Relaxed structures: Pnma LaScO3(100) on Fm-3m Mg2Ge(110)

2 cells of LaScO3(100) on 3 of Mg2Ge(110), with [010] along [1-1-2]; the film is strained by −3.2% and −3.9% in the plane and +3.1% along its normal. The learned potential PET-MAD placed the film on the substrate, for up to three pairs of terminations. DFT then relaxed up to 6 Å on each side of the interface, with the rest of the substrate held and the rest of the film rigid, and the same atoms of each slab alone.

The interface (30 Ge, 28 La, 60 Mg, 84 O and 28 Sc atoms), relaxed in r2SCAN+rVV10:
230
Lattice="4.4848 6.3425 0 -8.9696 6.3425 0 0 0 56" pbc="T T F"
Ge -2.241 3.172 7.114
Ge 2.244 3.172 7.114
Ge -2.241 9.514 7.114
Mg 0.001 1.714 7.206
Mg -4.484 4.628 7.209
Mg 0.001 4.628 7.209
Mg -4.484 8.056 7.206
Mg 0.001 8.056 7.206
Mg -4.484 10.97 7.209
Ge 0 0 9.329
Ge -4.485 6.343 9.329
Ge 0 6.343 9.329
Mg -2.242 1.612 9.361
Mg -2.241 4.732 9.36
Mg 2.244 4.732 9.36
Mg -6.727 7.954 9.361
Mg -2.242 7.954 9.361
Mg -2.241 11.074 9.36
Mg 0 1.586 11.627
Ge -2.242 3.171 11.627
Ge 2.242 3.171 11.627
Mg -4.485 4.757 11.627
Mg 0 4.757 11.627
Mg -4.485 7.928 11.627
Mg 0 7.928 11.627
Ge -2.242 9.514 11.627
Mg -4.485 11.099 11.627
Ge 0 0 13.87
Mg -2.242 1.586 13.87
Mg -6.727 4.757 13.87
Mg -2.242 4.757 13.87
Mg 2.242 4.757 13.87
Ge -4.485 6.343 13.87
Ge 0 6.343 13.87
Mg -6.727 7.928 13.87
Mg -2.242 7.928 13.87
Mg 0 1.586 16.112
Ge -2.242 3.171 16.112
Ge 2.242 3.171 16.112
Mg -4.485 4.757 16.112
Mg 0 4.757 16.112
Mg -4.485 7.928 16.112
Mg 0 7.928 16.112
Ge -2.242 9.514 16.112
Mg -4.485 11.099 16.112
Ge 0 0 18.354
Mg -2.242 1.586 18.354
Mg -6.727 4.757 18.354
Mg -2.242 4.757 18.354
Mg 2.242 4.757 18.354
Ge -4.485 6.343 18.354
Ge 0 6.343 18.354
Mg -6.727 7.928 18.354
Mg -2.242 7.928 18.354
Mg 0 1.586 20.597
Ge -2.242 3.171 20.597
Ge 2.242 3.171 20.597
Mg -4.485 4.757 20.597
Mg 0 4.757 20.597
Mg -4.485 7.928 20.597
Mg 0 7.928 20.597
Ge -2.242 9.514 20.597
Mg -4.485 11.099 20.597
Ge -8.963 6.346 22.749
Mg -6.685 4.768 22.844
Mg 2.228 4.768 22.825
Ge -0.031 6.314 22.832
Mg -6.689 7.92 22.84
Mg 2.196 7.918 22.825
Mg -2.287 4.749 22.876
Ge -4.467 6.368 22.879
Mg -2.233 7.935 22.884
Mg -0.04 1.634 24.914
Mg -4.486 11.121 24.942
Ge -6.713 9.509 25.032
Mg 0.016 4.66 25.088
Mg 0.059 7.819 25.072
Ge -2.332 3.175 25.17
Mg -4.549 4.843 25.153
Mg -4.489 8.011 25.207
Ge -2.186 9.521 25.247
Ge -0.069 0.092 26.937
Mg -7.002 7.95 27.238
Mg 2.58 4.736 27.261
Mg -2.51 4.804 27.347
Mg -6.896 4.963 27.441
Ge 0.092 5.9 27.359
Mg -1.844 7.845 27.372
Mg 2.159 7.759 27.375
Ge -4.548 6.699 27.545
O -5.592 10.786 29.128
O -3.187 4.324 29.169
O -7.608 7.916 29.182
O -1.196 8.083 29.244
O 2.122 7.943 29.478
O -2.533 11.158 29.547
Sc 0.447 6.81 30.013
La 3.991 6.618 30.141
Sc -6.223 6.74 30.071
Sc -4.062 9.884 30.147
La -2.802 6.589 30.216
Sc -1.817 3.44 30.257
La 1.635 3.545 30.335
O -0.821 5.231 30.497
La -0.625 9.92 30.451
O -5.403 8.485 30.586
O -0.342 2.653 31.413
O 1.711 5.748 31.377
O -4.762 5.967 31.409
O -2.897 8.728 31.46
O -4.652 10.885 31.829
O -2.869 3.809 31.934
O -7.352 6.947 31.89
O -0.187 7.705 31.855
La -0.528 5.075 32.866
La -5.037 8.214 32.867
O -1.066 10.182 32.975
Sc 0.491 1.868 33.124
O 2.001 3.27 33.083
Sc 2.781 5.169 33.098
Sc -1.723 8.306 33.126
Sc -3.999 5.066 33.171
O -2.438 6.386 33.206
O 3.454 6.99 33.197
La 1.586 8.269 33.448
La -2.931 11.488 33.447
O -0.562 3.216 34.364
O 1.193 5.709 34.36
O -5.066 6.351 34.374
O -3.287 8.871 34.379
O -3.284 4.13 34.899
O -7.768 7.301 34.899
O -0.592 7.945 34.902
O -5.077 11.116 34.902
La 1.603 3.535 35.772
La -2.882 6.706 35.772
O 2.106 7.933 35.896
O -2.379 11.105 35.896
Sc -1.703 3.493 36.107
Sc -6.188 6.664 36.107
Sc 0.538 6.665 36.108
Sc -3.947 9.837 36.108
O -1.026 5.393 36.318
O -5.511 8.564 36.318
La 3.963 6.624 36.437
La -0.522 9.795 36.437
O -0.117 2.851 37.303
O 1.674 5.387 37.305
O -4.601 6.022 37.303
O -2.811 8.558 37.305
O -2.815 3.799 37.888
O -7.3 6.97 37.888
O -0.119 7.609 37.891
O -4.604 10.78 37.891
La -0.521 5.037 38.76
La -5.006 8.208 38.76
O 3.459 6.98 38.876
O -1.026 10.152 38.876
Sc 0.541 1.909 39.086
Sc -3.944 5.08 39.086
Sc 2.782 5.08 39.088
Sc -1.703 8.251 39.088
O 2.107 3.177 39.299
O -2.378 6.349 39.299
La 1.601 8.292 39.423
La -2.884 11.463 39.423
O -0.589 3.188 40.293
O 1.197 5.718 40.294
O -5.074 6.359 40.293
O -3.288 8.889 40.294
O -3.284 4.13 40.865
O -7.768 7.301 40.865
O -0.592 7.945 40.869
O -5.077 11.116 40.869
La 1.603 3.535 41.739
La -2.882 6.706 41.739
O 2.106 7.933 41.863
O -2.379 11.105 41.863
Sc -1.703 3.493 42.074
Sc -6.188 6.664 42.074
Sc 0.538 6.665 42.075
Sc -3.947 9.837 42.075
O -1.026 5.393 42.285
O -5.511 8.564 42.285
La 3.963 6.624 42.404
La -0.522 9.795 42.404
O -0.117 2.851 43.269
O 1.674 5.387 43.272
O -4.601 6.022 43.269
O -2.811 8.558 43.272
O -2.815 3.799 43.855
O -7.3 6.97 43.855
O -0.119 7.609 43.858
O -4.604 10.78 43.858
La -0.523 5.04 44.681
La -5.008 8.211 44.681
O 3.454 6.984 44.865
O -1.031 10.155 44.865
Sc 0.557 1.901 45.063
Sc -3.928 5.072 45.063
Sc 2.795 5.067 45.064
Sc -1.69 8.239 45.064
O 2.114 3.174 45.272
O -2.371 6.346 45.272
La 1.574 8.313 45.419
La -2.91 11.484 45.419
O -0.624 3.181 46.213
O 1.193 5.752 46.215
O -5.109 6.352 46.213
O -3.292 8.923 46.215
O -3.239 4.111 46.812
O -7.724 7.282 46.812
O -0.557 7.909 46.815
O -5.041 11.08 46.815
La 1.685 3.479 47.778
La -2.8 6.65 47.778
Sc -1.525 3.483 47.967
Sc 0.609 6.504 47.969
Sc -6.01 6.654 47.967
O 1.921 8.069 48.029
Sc -3.876 9.675 47.969
O -2.563 11.24 48.029
La 3.881 6.682 48.339
La -0.604 9.854 48.339
O -1.004 5.378 48.397
O -5.489 8.55 48.397
O -0.065 2.488 48.937
O 2.032 5.456 48.936
O -4.55 5.659 48.937
O -2.453 8.627 48.936

The strained slab of Pnma LaScO3(100) alone (28 La, 84 O and 28 Sc atoms), relaxed in r2SCAN+rVV10:
140
Lattice="4.4848 6.3425 0 -8.9696 6.3425 0 0 0 33.6" pbc="T T F"
O -3.372 4.521 6.952
O -7.857 7.692 6.952
O -0.993 7.885 6.953
O -5.478 11.056 6.953
La 1.628 3.508 7.547
La -2.856 6.679 7.548
O 2.049 7.967 7.48
O -2.436 11.139 7.481
O -0.8 5.225 7.778
O -5.286 8.397 7.779
Sc -1.909 3.521 7.89
Sc -6.394 6.692 7.891
Sc 0.437 6.839 7.891
Sc -4.048 10.01 7.891
La 3.85 6.694 8.125
La -0.636 9.865 8.125
O -0.212 2.876 9.077
O 1.611 5.453 9.077
O -4.697 6.047 9.077
O -2.874 8.625 9.077
O -2.803 3.832 9.658
O -7.289 7.003 9.658
O -0.155 7.578 9.659
O -4.64 10.749 9.659
La -0.517 5.024 10.458
La -5.002 8.196 10.459
O 3.435 6.988 10.632
O -1.049 10.158 10.632
Sc 0.498 1.927 10.82
Sc -3.986 5.098 10.82
Sc 2.742 5.101 10.821
Sc -1.743 8.272 10.821
O 2.081 3.188 10.992
O -2.404 6.359 10.992
La 1.574 8.302 11.199
La -2.91 11.473 11.199
O -0.608 3.196 12.044
O 1.175 5.722 12.043
O -5.093 6.367 12.044
O -3.31 8.893 12.043
O -3.307 4.139 12.605
O -7.792 7.31 12.605
O -0.615 7.954 12.608
O -5.1 11.125 12.608
La 1.579 3.543 13.478
La -2.905 6.715 13.478
O 2.082 7.942 13.602
O -2.403 11.114 13.602
Sc -1.727 3.502 13.813
Sc -6.212 6.673 13.813
Sc 0.515 6.674 13.815
Sc -3.97 9.845 13.815
O -1.05 5.402 14.025
O -5.535 8.573 14.025
La 3.939 6.633 14.144
La -0.546 9.804 14.144
O -0.14 2.86 15.009
O 1.65 5.396 15.011
O -4.625 6.031 15.009
O -2.835 8.567 15.011
O -2.839 3.807 15.594
O -7.323 6.979 15.594
O -0.142 7.617 15.597
O -4.627 10.789 15.597
La -0.544 5.046 16.466
La -5.029 8.217 16.466
O 3.435 6.989 16.582
O -1.05 10.16 16.582
Sc 0.517 1.918 16.792
Sc -3.968 5.089 16.792
Sc 2.758 5.088 16.795
Sc -1.727 8.26 16.795
O 2.083 3.186 17.005
O -2.402 6.358 17.005
La 1.578 8.301 17.129
La -2.907 11.472 17.129
O -0.613 3.197 17.999
O 1.173 5.727 18
O -5.098 6.368 17.999
O -3.312 8.898 18
O -3.307 4.139 18.572
O -7.792 7.31 18.572
O -0.615 7.954 18.575
O -5.1 11.125 18.575
La 1.579 3.543 19.445
La -2.905 6.715 19.445
O 2.082 7.942 19.569
O -2.403 11.114 19.569
Sc -1.727 3.502 19.78
Sc -6.212 6.673 19.78
Sc 0.515 6.674 19.782
Sc -3.97 9.845 19.782
O -1.05 5.402 19.991
O -5.535 8.573 19.991
La 3.939 6.633 20.11
La -0.546 9.804 20.11
O -0.14 2.86 20.976
O 1.65 5.396 20.978
O -4.625 6.031 20.976
O -2.835 8.567 20.978
O -2.839 3.807 21.561
O -7.323 6.979 21.561
O -0.142 7.617 21.564
O -4.627 10.789 21.564
La -0.547 5.049 22.387
La -5.032 8.22 22.387
O 3.43 6.993 22.571
O -1.054 10.164 22.571
Sc 0.533 1.909 22.769
Sc -3.952 5.081 22.769
Sc 2.772 5.076 22.77
Sc -1.713 8.247 22.77
O 2.091 3.183 22.979
O -2.394 6.354 22.979
La 1.551 8.322 23.125
La -2.934 11.493 23.125
O -0.648 3.19 23.919
O 1.17 5.761 23.921
O -5.133 6.361 23.919
O -3.315 8.932 23.921
O -3.263 4.12 24.518
O -7.748 7.291 24.518
O -0.58 7.918 24.521
O -5.065 11.089 24.521
La 1.661 3.488 25.485
La -2.824 6.659 25.485
Sc -1.549 3.491 25.674
Sc 0.585 6.513 25.675
Sc -6.034 6.663 25.674
O 1.898 8.077 25.736
Sc -3.9 9.684 25.675
O -2.587 11.249 25.736
La 3.857 6.691 26.045
La -0.628 9.862 26.045
O -1.028 5.387 26.104
O -5.512 8.558 26.104
O -0.089 2.497 26.643
O 2.009 5.465 26.643
O -4.574 5.668 26.643
O -2.476 8.636 26.643
